Relaxed surfaces of Ca3N2 (P-3m1)

Miller indices refer to the conventional cell with roughly a = 4.0 Å, c = 6.5 Å. A slab's termination, or an adsorbate's site, needn't be the most stable one. Unless it was free, the lattice is the bulk crystal's, which may come from another functional.

A (0001) slab (6 Ca and 4 N atoms), relaxed in r2SCAN:
10
Lattice="3.8812 0 0 -1.9406 3.3613 0 0 0 26.0391" pbc="T T F"
Ca 1.941 1.12 7.409
N 0 2.241 8.215
Ca 0 0 9.726
N 1.941 1.12 11.299
Ca 0 2.241 11.962
Ca 1.941 1.12 14.077
N 0 2.241 14.74
Ca 0 0 16.313
N 1.941 1.12 17.824
Ca 0 2.241 18.63
